Relaxed point defects in MnGeN2 (Pna21)

Each is one defect in a periodic cell, named by the atoms that it adds and removes. Nearby atoms may have rearranged, and its site needn't be the most stable one. Unless it was free, the lattice is the bulk crystal's, which may come from another functional.

One interstitial O atom (Ge16Mn16N32O), relaxed in r2SCAN with the lattice free:
65
Lattice="-5.428 -6.6112 -5.2303 -5.458 6.6208 -5.2098 5.4751 6.5927 -5.2602" pbc="T T T"
Mn -3.108 4.13 -13.11
Ge -3.091 7.534 -13.058
Mn -5.815 5.766 -13.031
N -5.76 2.612 -11.276
N -2.95 7.195 -11.147
N -3.246 4.227 -11.013
N -0.554 12.281 -10.998
N -5.99 5.654 -10.936
Mn -7.72 2.479 -10.577
Mn -2.535 9.079 -10.572
Ge -5.022 4.12 -10.462
Mn -5.017 0.838 -10.444
Mn -2.242 2.472 -10.44
Ge -2.251 5.684 -10.418
N -7.838 -0.643 -8.57
N -7.487 2.359 -8.571
N -5.04 4.01 -8.597
N 0.42 3.982 -8.597
N -2.344 5.865 -8.567
N 0.343 10.599 -8.624
N -2.317 -0.68 -8.539
N -2.175 8.921 -8.532
N 0.562 0.904 -8.411
N -2.116 2.332 -8.359
N 0.564 7.539 -8.402
N -4.84 0.96 -8.345
Mn -3.113 -2.499 -7.875
Ge -5.797 2.49 -7.86
Ge -3.117 7.406 -7.885
Ge -0.387 9.069 -7.906
Mn -5.884 -0.81 -7.819
Ge -3.068 0.833 -7.79
Ge -0.328 2.451 -7.79
Mn 2.364 4.027 -7.76
Mn -3.104 4.092 -7.797
Mn -0.396 5.744 -7.822
Mn -5.872 5.769 -7.825
Ge 2.333 7.389 -7.83
O 1.822 2.535 -6.892
N -5.766 -4.016 -5.966
N -5.908 2.634 -5.985
N -3.069 7.306 -6.028
N 2.377 7.325 -5.967
N -3.064 0.672 -5.927
N -0.484 2.633 -5.911
N -3.251 -2.354 -5.793
N -5.964 -0.999 -5.727
N -3.332 4.291 -5.734
N -0.572 5.657 -5.734
N 2.197 4.387 -5.643
Mn 0.468 0.84 -5.273
Mn -4.971 -5.782 -5.219
Ge -5.009 -2.504 -5.204
Ge -2.32 -0.86 -5.192
Mn -5.045 0.843 -5.242
Mn -2.401 2.498 -5.182
Ge -5.119 4.144 -5.22
Ge 0.352 4.137 -5.189
Ge -2.358 5.804 -5.197
Ge 3.171 5.87 -5.16
N -2.441 -0.799 -3.301
N 0.327 3.996 -3.333
N 0.553 0.945 -3.178
N -2.183 2.301 -3.112
Ge -0.398 2.456 -2.596
